Relaxed surfaces of Sm2C2Te (C2/c)

Miller indices refer to the conventional cell with roughly a = 14.5 Å, b = 4.2 Å, c = 7.2 Å, beta = 101.6°. A slab's termination, or an adsorbate's site, needn't be the most stable one. Unless it was free, the lattice is the bulk crystal's, which may come from another functional.

A (100) slab with H added as an adsorbate (16 C, 1 H, 16 Sm and 8 Te atoms), relaxed in r2SCAN with the first 22 atoms held:
41
Lattice="7.1501 0 0 0 8.4907 0 0 0 29.626" pbc="T T F"
Te 5.679 2.523 6.652
Te 2.104 5.968 6.652
Sm 4.146 0.793 8.624
Sm 0.558 3.697 8.641
Sm 4.133 4.794 8.641
Sm 0.571 7.698 8.624
C 3.153 2.596 9.684
C 6.728 5.894 9.684
C 6.779 1.643 9.821
C 3.204 6.848 9.821
C 6.093 0.648 10.277
C 2.558 3.628 10.332
C 6.133 4.863 10.332
C 2.518 7.843 10.277
Sm 1.648 1.409 11.399
Sm 5.223 7.082 11.399
Sm 5.112 3.035 11.46
Sm 1.537 5.456 11.46
Te 3.92 0.86 13.563
Te 0.345 3.304 13.563
Te 3.92 5.187 13.563
Te 0.345 7.63 13.563
Sm 6.191 1.402 15.673
Sm 2.676 3.005 15.66
Sm 6.364 5.481 15.687
Sm 2.675 7.106 15.757
C 5.295 3.656 16.757
C 1.666 4.843 16.81
C 5.339 7.848 16.824
C 1.79 0.609 16.885
C 1.034 1.578 17.271
C 4.642 2.651 17.337
C 4.68 6.869 17.346
C 1.134 5.86 17.492
Sm 3.684 4.832 18.491
Sm 3.872 0.866 18.595
Sm 0.071 3.508 18.567
Sm 0.093 7.767 18.558
H 5.981 1.102 19.339
Te 2.312 2.67 20.484
Te 5.822 5.776 20.457

A (100) slab with H added as an adsorbate (16 C, 1 H, 16 Sm and 8 Te atoms), relaxed in r2SCAN with the first 22 atoms held:
41
Lattice="7.1501 0 0 0 8.4907 0 0 0 29.626" pbc="T T F"
Te 5.679 2.523 6.652
Te 2.104 5.968 6.652
Sm 4.146 0.793 8.624
Sm 0.558 3.697 8.641
Sm 4.133 4.794 8.641
Sm 0.571 7.698 8.624
C 3.153 2.596 9.684
C 6.728 5.894 9.684
C 6.779 1.643 9.821
C 3.204 6.848 9.821
C 6.093 0.648 10.277
C 2.558 3.628 10.332
C 6.133 4.863 10.332
C 2.518 7.843 10.277
Sm 1.648 1.409 11.399
Sm 5.223 7.082 11.399
Sm 5.112 3.035 11.46
Sm 1.537 5.456 11.46
Te 3.92 0.86 13.563
Te 0.345 3.304 13.563
Te 3.92 5.187 13.563
Te 0.345 7.63 13.563
Sm 6.274 1.366 15.728
Sm 2.755 3.001 15.718
Sm 6.29 5.456 15.723
Sm 2.627 7.158 15.655
C 1.711 0.624 16.754
C 1.664 4.879 16.771
C 5.311 7.883 16.775
C 5.281 3.617 16.955
C 4.616 6.89 17.22
C 1.148 1.661 17.3
C 1.11 5.92 17.374
C 4.692 2.592 17.555
Sm 3.62 5.031 18.506
Sm 3.633 0.659 18.588
Sm 0.282 3.502 18.595
Sm 0.088 7.767 18.558
H 1.838 4.552 19.657
Te 5.034 6.85 20.494
Te 1.353 1.287 20.554

A (100) slab with H added as an adsorbate (16 C, 1 H, 16 Sm and 8 Te atoms), relaxed in r2SCAN with the first 22 atoms held:
41
Lattice="7.1501 0 0 0 8.4907 0 0 0 29.626" pbc="T T F"
Te 5.679 2.523 6.652
Te 2.104 5.968 6.652
Sm 4.146 0.793 8.624
Sm 0.558 3.697 8.641
Sm 4.133 4.794 8.641
Sm 0.571 7.698 8.624
C 3.153 2.596 9.684
C 6.728 5.894 9.684
C 6.779 1.643 9.821
C 3.204 6.848 9.821
C 6.093 0.648 10.277
C 2.558 3.628 10.332
C 6.133 4.863 10.332
C 2.518 7.843 10.277
Sm 1.648 1.409 11.399
Sm 5.223 7.082 11.399
Sm 5.112 3.035 11.46
Sm 1.537 5.456 11.46
Te 3.92 0.86 13.563
Te 0.345 3.304 13.563
Te 3.92 5.187 13.563
Te 0.345 7.63 13.563
Sm 2.786 3.037 15.672
Sm 6.307 5.462 15.682
Sm 2.592 7.175 15.718
Sm 6.378 1.34 15.761
C 5.284 7.883 16.739
C 1.685 4.838 16.809
C 1.67 0.549 16.85
C 5.253 3.641 16.854
C 4.649 6.857 17.209
C 1.132 1.685 17.372
C 4.717 2.593 17.473
C 1.083 5.842 17.474
H 1.878 2.362 17.971
Sm 0.018 7.708 18.433
Sm 0.166 3.567 18.509
Sm 3.646 4.991 18.495
Sm 3.631 0.769 18.558
Te 4.981 7.02 20.484
Te 2.349 2.882 20.593

A (100) slab (16 C, 16 Sm and 8 Te atoms), relaxed in r2SCAN with the first 22 atoms held:
40
Lattice="7.1501 0 0 0 8.4907 0 0 0 29.626" pbc="T T F"
Te 5.679 2.523 6.652
Te 2.104 5.968 6.652
Sm 4.146 0.793 8.624
Sm 0.558 3.697 8.641
Sm 4.133 4.794 8.641
Sm 0.571 7.698 8.624
C 3.153 2.596 9.684
C 6.728 5.894 9.684
C 6.779 1.643 9.821
C 3.204 6.848 9.821
C 6.093 0.648 10.277
C 2.558 3.628 10.332
C 6.133 4.863 10.332
C 2.518 7.843 10.277
Sm 1.648 1.409 11.399
Sm 5.223 7.082 11.399
Sm 5.112 3.035 11.46
Sm 1.537 5.456 11.46
Te 3.92 0.86 13.563
Te 0.345 3.304 13.563
Te 3.92 5.187 13.563
Te 0.345 7.63 13.563
Sm 6.192 1.413 15.728
Sm 2.732 3.041 15.664
Sm 6.308 5.451 15.665
Sm 2.617 7.079 15.726
C 1.748 0.647 16.848
C 5.283 3.628 16.794
C 1.707 4.863 16.794
C 5.321 7.845 16.846
C 1.064 1.644 17.301
C 4.639 6.848 17.3
C 4.692 2.595 17.448
C 1.116 5.896 17.447
Sm 3.699 0.79 18.504
Sm 0.128 3.701 18.485
Sm 3.703 4.792 18.484
Sm 0.122 7.701 18.501
Te 2.161 2.52 20.47
Te 5.732 5.978 20.47

A (100) slab (16 C, 16 Sm and 8 Te atoms), relaxed in HSE06+D4 with the first 22 atoms held:
40
Lattice="7.1501 0 0 0 8.4907 0 0 0 29.626" pbc="T T F"
Te 5.679 2.523 6.652
Te 2.104 5.968 6.652
Sm 4.146 0.793 8.624
Sm 0.558 3.697 8.641
Sm 4.133 4.794 8.641
Sm 0.571 7.698 8.624
C 3.153 2.596 9.684
C 6.728 5.894 9.684
C 6.779 1.643 9.821
C 3.204 6.848 9.821
C 6.093 0.648 10.277
C 2.558 3.628 10.332
C 6.133 4.863 10.332
C 2.518 7.843 10.277
Sm 1.648 1.409 11.399
Sm 5.223 7.082 11.399
Sm 5.112 3.035 11.46
Sm 1.537 5.456 11.46
Te 3.92 0.86 13.563
Te 0.345 3.304 13.563
Te 3.92 5.187 13.563
Te 0.345 7.63 13.563
Sm 2.749 3.06 15.61
Sm 6.324 5.43 15.61
Sm 6.177 1.443 15.675
Sm 2.601 7.048 15.675
C 5.284 3.633 16.728
C 1.709 4.857 16.728
C 1.752 0.651 16.776
C 5.327 7.84 16.776
C 1.063 1.63 17.223
C 4.638 6.861 17.223
C 4.697 2.594 17.383
C 1.122 5.897 17.383
Sm 3.712 0.808 18.43
Sm 0.128 3.721 18.399
Sm 3.704 4.77 18.399
Sm 0.137 7.683 18.43
Te 2.156 2.525 20.352
Te 5.732 5.965 20.352
